Relaxed structures: Pnma Ir2Si(001) on P63/mmc Mg(10-10)

4 cells of Ir2Si(001) on 5 of Mg(10-10), with [100] along [0001]; the film is strained by −0.5% and −1.2% in the plane and +1.5% along its normal. The learned potential PET-MAD placed the film on the substrate, for up to three pairs of terminations. DFT then relaxed up to 6 Å on each side of the interface, with the rest of the substrate held and the rest of the film rigid, and the same atoms of each slab alone.

The interface (64 Ir, 50 Mg and 32 Si atoms), relaxed in r2SCAN+rVV10:
146
Lattice="0 5.2365 0 -15.7088 0 0 0 0 40.96" pbc="T T F"
Mg -12.571 3.925 6.809
Mg -9.429 3.925 6.809
Mg -6.287 3.925 6.809
Mg -3.146 3.925 6.809
Mg -0.004 3.925 6.809
Mg -14.142 1.307 7.573
Mg -11 1.307 7.573
Mg -7.858 1.307 7.573
Mg -4.717 1.307 7.573
Mg -1.575 1.307 7.573
Mg -14.141 3.926 9.5
Mg -10.999 3.926 9.5
Mg -7.857 3.926 9.5
Mg -4.716 3.926 9.5
Mg -1.574 3.926 9.5
Mg -12.569 1.31 10.351
Mg -9.427 1.31 10.351
Mg -6.285 1.31 10.351
Mg -3.144 1.31 10.351
Mg -0.002 1.31 10.351
Mg -12.567 3.927 12.205
Mg -9.425 3.927 12.205
Mg -6.284 3.927 12.205
Mg -3.142 3.927 12.205
Mg 0 3.927 12.205
Mg -14.138 1.309 13.112
Mg -10.996 1.309 13.112
Mg -7.854 1.309 13.112
Mg -4.713 1.309 13.112
Mg -1.571 1.309 13.112
Mg -14.136 3.789 14.981
Mg -1.56 3.786 14.98
Mg -10.983 3.996 15.03
Mg -4.715 3.993 15.03
Mg -7.848 4.134 15.155
Mg -12.629 1.163 15.747
Mg -3.07 1.158 15.746
Mg -15.705 1.042 15.832
Mg -9.449 1.555 15.788
Mg -6.246 1.553 15.79
Mg -15.694 3.315 17.729
Mg -12.555 3.264 17.769
Mg -3.124 3.264 17.762
Mg -7.846 0.511 18.06
Mg -10.851 0.508 18.161
Mg -4.836 0.504 18.166
Mg -13.968 0.493 18.535
Mg -1.708 0.49 18.537
Mg -9.695 3.132 18.855
Mg -5.973 3.128 18.854
Ir -15.686 4.308 20.128
Ir -11.875 4.304 20.075
Ir -3.789 4.303 20.073
Ir -7.83 4.381 20.221
Si -11.913 2.007 20.414
Si -3.751 2.006 20.413
Si -15.687 1.999 20.462
Si -7.832 2.051 20.515
Ir -9.866 0.837 20.798
Ir -5.797 0.837 20.804
Ir -13.774 0.755 21.112
Ir -1.89 0.755 21.112
Ir -13.745 3.333 21.832
Ir -1.918 3.333 21.832
Ir -9.824 3.374 21.77
Ir -5.838 3.375 21.771
Si -11.762 4.519 22.603
Si -3.9 4.52 22.602
Si -15.686 4.52 22.66
Si -7.831 4.467 22.686
Ir -7.831 1.636 22.822
Ir -11.741 1.655 22.83
Ir -3.921 1.655 22.831
Ir -15.686 1.672 22.929
Ir -13.705 5.186 23.985
Ir -9.793 5.194 23.962
Ir -5.869 5.194 23.962
Ir -1.957 5.186 23.985
Si -13.701 2.354 24.192
Si -9.783 2.35 24.153
Si -5.879 2.35 24.153
Si -1.961 2.354 24.192
Ir -11.739 3.537 24.953
Ir -7.831 3.532 24.962
Ir -3.923 3.537 24.953
Ir -15.685 3.554 24.985
Ir -15.685 0.915 25.718
Ir -11.758 0.915 25.718
Ir -7.831 0.915 25.718
Ir -3.904 0.915 25.718
Si -13.722 4.963 26.49
Si -9.794 4.963 26.49
Si -5.867 4.963 26.49
Si -1.94 4.963 26.49
Ir -13.722 2.573 26.703
Ir -9.794 2.573 26.703
Ir -5.867 2.573 26.703
Ir -1.94 2.573 26.703
Ir -15.685 4.271 27.847
Ir -11.758 4.271 27.847
Ir -7.831 4.271 27.847
Ir -3.904 4.271 27.847
Si -15.685 1.882 28.06
Si -11.758 1.882 28.06
Si -7.831 1.882 28.06
Si -3.904 1.882 28.06
Ir -13.722 0.693 28.831
Ir -9.795 0.693 28.831
Ir -5.867 0.693 28.831
Ir -1.94 0.693 28.831
Ir -13.72 3.3 29.558
Ir -9.793 3.3 29.558
Ir -5.866 3.3 29.558
Ir -1.939 3.3 29.558
Si -15.684 4.491 30.339
Si -11.757 4.491 30.339
Si -7.83 4.491 30.339
Si -3.903 4.491 30.339
Ir -15.685 1.657 30.586
Ir -11.758 1.657 30.586
Ir -7.83 1.657 30.586
Ir -3.903 1.657 30.586
Ir -13.72 5.173 31.645
Ir -9.793 5.173 31.645
Ir -5.866 5.173 31.645
Ir -1.939 5.173 31.645
Si -13.722 2.362 31.887
Si -9.795 2.362 31.887
Si -5.868 2.362 31.887
Si -1.941 2.362 31.887
Ir -15.685 3.565 32.728
Ir -11.757 3.565 32.728
Ir -7.83 3.565 32.728
Ir -3.903 3.565 32.728
Ir -15.681 0.882 33.46
Ir -11.754 0.882 33.46
Ir -7.827 0.882 33.46
Ir -3.9 0.882 33.46
Si -13.72 4.85 34.084
Si -9.792 4.85 34.084
Si -5.865 4.85 34.084
Si -1.938 4.85 34.084
Ir -13.718 2.455 34.255
Ir -9.791 2.455 34.255
Ir -5.864 2.455 34.255
Ir -1.937 2.455 34.255

The strained slab of Pnma Ir2Si(001) alone (64 Ir and 32 Si atoms), relaxed in r2SCAN+rVV10:
96
Lattice="0 5.2365 0 -15.7088 0 0 0 0 28" pbc="T T F"
Ir -15.685 4.33 6.996
Ir -11.758 4.33 6.996
Ir -7.831 4.33 6.996
Ir -3.904 4.33 6.996
Si -15.685 1.946 7.14
Si -11.758 1.946 7.14
Si -7.831 1.946 7.14
Si -3.904 1.946 7.14
Ir -13.722 0.744 7.782
Ir -9.795 0.744 7.782
Ir -5.867 0.744 7.782
Ir -1.94 0.744 7.782
Ir -13.722 3.299 8.545
Ir -9.795 3.299 8.545
Ir -5.867 3.299 8.545
Ir -1.94 3.299 8.545
Si -15.686 4.485 9.367
Si -11.758 4.485 9.367
Si -7.831 4.485 9.367
Si -3.904 4.485 9.367
Ir -15.686 1.657 9.608
Ir -11.758 1.657 9.608
Ir -7.831 1.657 9.608
Ir -3.904 1.657 9.608
Ir -13.722 5.175 10.693
Ir -9.795 5.175 10.693
Ir -5.868 5.175 10.693
Ir -1.94 5.175 10.693
Si -13.722 2.344 10.908
Si -9.795 2.344 10.908
Si -5.868 2.344 10.908
Si -1.94 2.344 10.908
Ir -15.686 3.533 11.705
Ir -11.758 3.533 11.705
Ir -7.831 3.533 11.705
Ir -3.904 3.533 11.705
Ir -15.686 0.91 12.446
Ir -11.759 0.91 12.446
Ir -7.832 0.91 12.446
Ir -3.904 0.91 12.446
Si -13.722 4.958 13.218
Si -9.795 4.958 13.218
Si -5.868 4.958 13.218
Si -1.94 4.958 13.218
Ir -13.722 2.569 13.431
Ir -9.795 2.569 13.431
Ir -5.868 2.569 13.431
Ir -1.94 2.569 13.431
Ir -15.686 4.266 14.575
Ir -11.758 4.266 14.575
Ir -7.831 4.266 14.575
Ir -3.904 4.266 14.575
Si -15.686 1.877 14.788
Si -11.758 1.877 14.788
Si -7.831 1.877 14.788
Si -3.904 1.877 14.788
Ir -13.722 0.688 15.56
Ir -9.795 0.688 15.56
Ir -5.868 0.688 15.56
Ir -1.941 0.688 15.56
Ir -13.721 3.296 16.286
Ir -9.793 3.296 16.286
Ir -5.866 3.296 16.286
Ir -1.939 3.296 16.286
Si -15.685 4.486 17.067
Si -11.757 4.486 17.067
Si -7.83 4.486 17.067
Si -3.903 4.486 17.067
Ir -15.685 1.652 17.314
Ir -11.758 1.652 17.314
Ir -7.831 1.652 17.314
Ir -3.904 1.652 17.314
Ir -13.721 5.169 18.373
Ir -9.793 5.169 18.373
Ir -5.866 5.169 18.373
Ir -1.939 5.169 18.373
Si -13.723 2.357 18.615
Si -9.795 2.357 18.615
Si -5.868 2.357 18.615
Si -1.941 2.357 18.615
Ir -15.685 3.561 19.456
Ir -11.758 3.561 19.456
Ir -7.831 3.561 19.456
Ir -3.903 3.561 19.456
Ir -15.682 0.877 20.189
Ir -11.754 0.877 20.189
Ir -7.827 0.877 20.189
Ir -3.9 0.877 20.189
Si -13.72 4.845 20.812
Si -9.793 4.845 20.812
Si -5.865 4.845 20.812
Si -1.938 4.845 20.812
Ir -13.719 2.45 20.983
Ir -9.792 2.45 20.983
Ir -5.864 2.45 20.983
Ir -1.937 2.45 20.983
